Relaxed structures: Cmcm NiB(010) on R3m InGaZnO4(11-20)

12 cells of NiB(010) on 2 of InGaZnO4(11-20), with [001] along [1-10-1]; the film is strained by −0.1% and −4.7% in the plane and +2.5% along its normal. The learned potential PET-MAD placed the film on the substrate, for up to three pairs of terminations. DFT then relaxed up to 6 Å on each side of the interface, with the rest of the substrate held and the rest of the film rigid, and the same atoms of each slab alone.

The interface (72 B, 22 Ga, 22 In, 72 Ni, 88 O and 22 Zn atoms), relaxed in r2SCAN+rVV10:
298
Lattice="1.911 8.5737 0 -11.4659 0 0 0 0 43.2" pbc="T T F"
O -7.577 4.18 7.502
O -1.844 4.18 7.502
O -7.63 7.833 7.532
O -1.897 7.833 7.532
O -5.42 2.14 7.612
O 0.313 2.14 7.612
O -9.683 5.733 7.645
O -3.95 5.733 7.645
In -9.531 3.436 7.76
In -3.798 3.436 7.76
Ga -7.837 6.018 7.773
Ga -2.104 6.018 7.773
Zn -11.1 0.28 7.871
Zn -5.367 0.28 7.871
O -4.706 8.067 9.14
O 1.027 8.067 9.14
O -8.553 2 9.172
O -2.82 2 9.172
In -6.665 3.05 9.173
In -0.932 3.05 9.173
Zn -6.638 8.566 9.154
Zn -0.905 8.566 9.154
O -6.696 6.097 9.317
Ga -4.809 6.088 9.254
O -0.963 6.097 9.317
Ga 0.924 6.088 9.254
O -4.853 4.138 9.486
O 0.88 4.138 9.486
O -5.755 1.94 10.902
O -0.022 1.94 10.902
In -9.554 2.963 10.929
In -3.821 2.963 10.929
O -7.678 4.095 10.896
O -1.945 4.095 10.896
Ga -7.65 6.053 10.934
Ga -1.917 6.053 10.934
O -9.55 6.177 10.911
O -3.817 6.177 10.911
O -7.597 8.072 10.866
O -1.864 8.072 10.866
Zn -9.534 8.552 10.922
Zn -3.801 8.552 10.922
Zn -8.599 0.006 12.559
Zn -2.867 0.006 12.559
O -8.599 1.974 12.559
O -2.867 1.974 12.559
In -6.688 3.033 12.559
In -0.956 3.033 12.559
O -10.51 4.107 12.559
O -4.777 4.107 12.559
O -6.688 6.074 12.559
Ga -4.777 6.055 12.559
O -0.956 6.074 12.559
Ga 0.956 6.055 12.559
O -4.777 8.024 12.559
O 0.956 8.024 12.559
Zn -5.733 0.006 14.214
Zn 0 0.006 14.214
O -5.733 1.974 14.214
O 0 1.974 14.214
In -9.555 3.033 14.214
In -3.822 3.033 14.214
O -7.644 4.107 14.214
O -1.911 4.107 14.214
O -9.555 6.074 14.214
Ga -7.644 6.055 14.214
O -3.822 6.074 14.214
Ga -1.911 6.055 14.214
O -7.644 8.024 14.214
O -1.911 8.024 14.214
Zn -8.599 0.006 15.869
Zn -2.867 0.006 15.869
O -8.599 1.974 15.869
O -2.867 1.974 15.869
In -6.688 3.033 15.869
In -0.956 3.033 15.869
O -10.51 4.107 15.869
O -4.777 4.107 15.869
O -6.688 6.074 15.869
Ga -4.777 6.055 15.869
O -0.956 6.074 15.869
Ga 0.956 6.055 15.869
O -4.777 8.024 15.869
O 0.956 8.024 15.869
Zn -5.733 0.006 17.524
Zn 0 0.006 17.524
O -5.733 1.974 17.524
O 0 1.974 17.524
In -9.555 3.033 17.524
In -3.822 3.033 17.524
O -7.644 4.107 17.524
O -1.911 4.107 17.524
O -9.555 6.074 17.524
Ga -7.644 6.055 17.524
O -3.822 6.074 17.524
Ga -1.911 6.055 17.524
O -7.644 8.024 17.524
O -1.911 8.024 17.524
Zn -8.599 0.006 19.178
Zn -2.867 0.006 19.178
O -8.599 1.974 19.178
O -2.867 1.974 19.178
In -6.688 3.033 19.178
In -0.956 3.033 19.178
O -10.51 4.107 19.178
O -4.777 4.107 19.178
O -6.688 6.074 19.178
Ga -4.777 6.055 19.178
O -0.956 6.074 19.178
Ga 0.956 6.055 19.178
O -4.777 8.024 19.178
O 0.956 8.024 19.178
Zn -11.436 0.041 20.778
Zn -5.707 0.059 20.769
O -5.707 2.011 20.844
O 0.011 1.994 20.838
In -9.542 3.039 20.824
In -3.808 3.068 20.827
O -1.897 4.096 20.838
Ga -7.653 6.042 20.803
O -3.825 6.026 20.823
Ga -1.926 6.044 20.812
O -9.554 6.058 20.822
O -7.642 8.034 20.835
O -1.912 8.024 20.836
O -7.633 4.085 20.853
Zn -2.793 0.011 22.448
O -6.688 6.068 22.419
O -0.958 6.082 22.439
O 1.01 8.032 22.436
O -4.803 8.053 22.353
Zn -8.574 0.027 22.48
O -8.562 1.994 22.524
O -2.839 1.97 22.474
In -0.934 3.047 22.536
O -10.494 4.109 22.47
O -4.773 4.113 22.547
Ga -4.794 6.073 22.477
Ga 0.932 6.058 22.477
In -6.652 3.008 22.556
Zn -3.617 8.433 23.876
Zn -11.337 0.056 23.959
Ga -7.795 6.059 23.971
O -3.795 6.363 24.047
O -5.606 1.774 24.057
O 0.15 1.972 24.057
In -3.827 2.958 24.087
In -9.5 3.123 24.096
O -1.98 4.125 24.087
O -7.624 4.2 24.146
O -9.676 6.044 24.136
Ga -1.916 6.046 24.084
O -7.572 7.915 24.138
O -1.642 8.043 24.19
Ni -2.872 0.166 26.016
Ni -5.645 1.252 26.143
Ni 1.078 5.571 26.076
Ni -4.311 6.801 26.113
Ni -6.979 7.572 26.118
Ni 0.427 2.378 26.168
Ni -2.219 3.434 26.159
Ni -7.57 4.612 26.201
Ni -8.329 1.844 26.331
Ni -4.896 3.961 26.355
Ni -1.554 6.073 26.423
Ni 1.693 8.303 26.394
B -7.222 0.055 26.675
B -1.368 1.484 26.688
B -3.793 2.178 26.679
B -9.408 3.613 26.694
B -0.45 4.317 26.739
B -5.972 5.754 26.704
B -9.957 0.737 26.812
B -6.617 2.909 26.825
B -3.276 5.073 26.828
B -8.647 6.473 26.774
B 0.078 7.183 26.794
B -2.676 7.904 26.768
B -4.202 0.774 27.64
B -0.899 2.892 27.695
B -9.026 5.03 27.667
B -5.645 7.194 27.685
B -1.622 0.084 27.778
B -6.917 1.461 27.774
B -9.688 2.197 27.797
B -3.536 3.598 27.809
B -6.305 4.344 27.802
B -0.142 5.721 27.809
B -3.006 6.504 27.791
B -8.323 7.883 27.77
Ni -8.581 0.383 28.388
Ni 0.108 1.14 28.41
Ni -2.567 1.839 28.405
Ni -5.23 2.523 28.399
Ni -7.997 3.272 28.4
Ni 0.801 3.946 28.401
Ni -1.88 4.668 28.421
Ni -4.643 5.416 28.407
Ni -7.321 6.104 28.38
Ni 1.456 6.823 28.408
Ni -1.301 7.554 28.404
Ni -3.992 8.29 28.373
Ni -1.535 0.037 29.909
Ni -4.227 0.752 29.909
Ni -6.928 1.479 29.908
Ni -9.648 2.17 29.915
Ni -0.883 2.899 29.916
Ni -3.579 3.626 29.917
Ni -6.301 4.324 29.911
Ni -9.001 5.047 29.909
Ni -0.224 5.76 29.914
Ni -2.964 6.477 29.91
Ni -5.656 7.192 29.905
Ni -8.354 7.907 29.906
B -8.598 0.399 30.495
B 0.141 1.113 30.496
B -2.558 1.829 30.511
B -5.252 2.542 30.494
B -7.978 3.26 30.494
B 0.794 3.97 30.508
B -1.907 4.691 30.502
B -4.63 5.405 30.501
B -7.328 6.117 30.497
B 1.435 6.835 30.5
B -1.287 7.543 30.5
B -3.99 8.263 30.498
B -2.871 0.401 31.518
B -5.578 1.115 31.518
B -8.285 1.83 31.518
B 0.473 2.544 31.518
B -2.234 3.259 31.518
B -4.941 3.973 31.518
B -7.648 4.688 31.518
B 1.11 5.402 31.518
B -1.597 6.116 31.518
B -4.304 6.831 31.518
B -7.011 7.545 31.518
B 1.747 8.26 31.518
Ni -7.254 0.045 32.101
Ni -9.961 0.76 32.101
Ni -1.202 1.474 32.101
Ni -3.909 2.189 32.101
Ni -6.617 2.903 32.101
Ni -9.324 3.618 32.101
Ni -0.565 4.332 32.101
Ni -3.272 5.046 32.101
Ni -5.98 5.761 32.101
Ni -8.687 6.475 32.101
Ni 0.072 7.19 32.101
Ni -2.635 7.904 32.101
Ni -2.874 0.401 33.615
Ni -5.581 1.115 33.615
Ni -8.289 1.83 33.615
Ni 0.47 2.545 33.615
Ni -2.237 3.259 33.615
Ni -4.944 3.973 33.615
Ni -7.652 4.688 33.615
Ni 1.107 5.402 33.615
Ni -1.6 6.117 33.615
Ni -4.307 6.831 33.615
Ni -7.014 7.546 33.615
Ni 1.744 8.26 33.615
B -7.249 0.044 34.238
B -9.957 0.759 34.238
B -1.198 1.473 34.238
B -3.905 2.188 34.238
B -6.612 2.902 34.238
B -9.32 3.617 34.238
B -0.561 4.331 34.238
B -3.268 5.046 34.238
B -5.976 5.76 34.238
B -8.683 6.475 34.238
B 0.076 7.189 34.238
B -2.631 7.904 34.238
B -1.517 0.045 35.283
B -4.224 0.759 35.283
B -6.932 1.474 35.283
B -9.639 2.188 35.283
B -0.88 2.902 35.283
B -3.587 3.617 35.283
B -6.295 4.332 35.283
B -9.002 5.046 35.283
B -0.243 5.76 35.283
B -2.95 6.475 35.283
B -5.658 7.189 35.283
B -8.365 7.904 35.283
Ni -8.602 0.403 35.733
Ni 0.157 1.117 35.733
Ni -2.551 1.832 35.733
Ni -5.258 2.546 35.733
Ni -7.965 3.26 35.733
Ni 0.793 3.975 35.733
Ni -1.914 4.689 35.733
Ni -4.621 5.404 35.733
Ni -7.328 6.118 35.733
Ni 1.431 6.833 35.733
Ni -1.277 7.547 35.733
Ni -3.984 8.262 35.733

The strained slab of Cmcm NiB(010) alone (72 B and 72 Ni atoms), relaxed in r2SCAN+rVV10:
144
Lattice="1.911 8.5737 0 -11.4659 0 0 0 0 23.04" pbc="T T F"
Ni -2.868 0.402 6.791
Ni -5.575 1.117 6.791
Ni -8.283 1.831 6.791
Ni 0.476 2.546 6.791
Ni -2.231 3.26 6.791
Ni -4.938 3.974 6.791
Ni -7.646 4.689 6.791
Ni 1.113 5.403 6.791
Ni -1.594 6.118 6.791
Ni -4.301 6.832 6.791
Ni -7.009 7.547 6.791
Ni 1.75 8.261 6.791
B -7.247 0.044 7.229
B -9.955 0.759 7.229
B -1.196 1.474 7.229
B -3.903 2.188 7.229
B -6.61 2.902 7.229
B -9.318 3.617 7.229
B -0.559 4.331 7.229
B -3.266 5.046 7.229
B -5.973 5.76 7.229
B -8.681 6.475 7.229
B 0.078 7.189 7.229
B -2.629 7.904 7.229
B -1.515 0.044 8.282
B -4.222 0.759 8.282
B -6.929 1.473 8.282
B -9.636 2.188 8.282
B -0.877 2.902 8.282
B -3.585 3.617 8.282
B -6.292 4.331 8.282
B -8.999 5.046 8.282
B -0.241 5.76 8.282
B -2.948 6.475 8.282
B -5.655 7.189 8.282
B -8.362 7.904 8.282
Ni -8.601 0.401 8.919
Ni 0.158 1.116 8.919
Ni -2.55 1.83 8.919
Ni -5.257 2.545 8.919
Ni -7.964 3.259 8.919
Ni 0.795 3.974 8.919
Ni -1.913 4.688 8.919
Ni -4.62 5.402 8.919
Ni -7.327 6.117 8.919
Ni 1.432 6.831 8.919
Ni -1.275 7.546 8.919
Ni -3.983 8.26 8.919
Ni -1.514 0.044 10.424
Ni -4.221 0.758 10.424
Ni -6.929 1.473 10.424
Ni -9.636 2.187 10.424
Ni -0.877 2.902 10.424
Ni -3.584 3.616 10.424
Ni -6.292 4.331 10.424
Ni -8.999 5.045 10.424
Ni -0.24 5.76 10.424
Ni -2.947 6.474 10.424
Ni -5.655 7.189 10.424
Ni -8.362 7.903 10.424
B -8.602 0.402 11.009
B 0.157 1.116 11.009
B -2.55 1.831 11.009
B -5.258 2.545 11.009
B -7.965 3.259 11.009
B 0.794 3.974 11.009
B -1.913 4.688 11.009
B -4.62 5.403 11.009
B -7.328 6.117 11.009
B 1.431 6.832 11.009
B -1.276 7.546 11.009
B -3.983 8.261 11.009
B -2.867 0.401 12.026
B -5.574 1.116 12.026
B -8.282 1.83 12.026
B 0.477 2.545 12.026
B -2.23 3.259 12.026
B -4.937 3.974 12.026
B -7.645 4.688 12.026
B 1.114 5.403 12.026
B -1.593 6.117 12.026
B -4.3 6.832 12.026
B -7.008 7.546 12.026
B 1.751 8.261 12.026
Ni -7.25 0.046 12.609
Ni -9.957 0.76 12.609
Ni -1.199 1.475 12.609
Ni -3.906 2.189 12.609
Ni -6.613 2.904 12.609
Ni -9.32 3.618 12.609
Ni -0.562 4.333 12.609
Ni -3.269 5.047 12.609
Ni -5.976 5.762 12.609
Ni -8.683 6.476 12.609
Ni 0.075 7.191 12.609
Ni -2.632 7.905 12.609
Ni -2.87 0.402 14.124
Ni -5.578 1.116 14.124
Ni -8.285 1.831 14.124
Ni 0.474 2.545 14.124
Ni -2.233 3.26 14.124
Ni -4.941 3.974 14.124
Ni -7.648 4.689 14.124
Ni 1.111 5.403 14.124
Ni -1.597 6.117 14.124
Ni -4.304 6.832 14.124
Ni -7.011 7.546 14.124
Ni 1.748 8.261 14.124
B -7.246 0.045 14.747
B -9.953 0.759 14.747
B -1.194 1.474 14.747
B -3.902 2.188 14.747
B -6.609 2.903 14.747
B -9.316 3.617 14.747
B -0.558 4.332 14.747
B -3.265 5.046 14.747
B -5.972 5.761 14.747
B -8.679 6.475 14.747
B 0.079 7.19 14.747
B -2.628 7.904 14.747
B -1.514 0.045 15.791
B -4.221 0.76 15.791
B -6.928 1.474 15.791
B -9.635 2.189 15.791
B -0.877 2.903 15.791
B -3.584 3.618 15.791
B -6.291 4.332 15.791
B -8.998 5.046 15.791
B -0.24 5.761 15.791
B -2.947 6.476 15.791
B -5.654 7.19 15.791
B -8.361 7.904 15.791
Ni -8.599 0.403 16.242
Ni 0.16 1.118 16.242
Ni -2.547 1.832 16.242
Ni -5.254 2.547 16.242
Ni -7.962 3.261 16.242
Ni 0.797 3.976 16.242
Ni -1.91 4.69 16.242
Ni -4.617 5.405 16.242
Ni -7.325 6.119 16.242
Ni 1.434 6.834 16.242
Ni -1.273 7.548 16.242
Ni -3.98 8.262 16.242
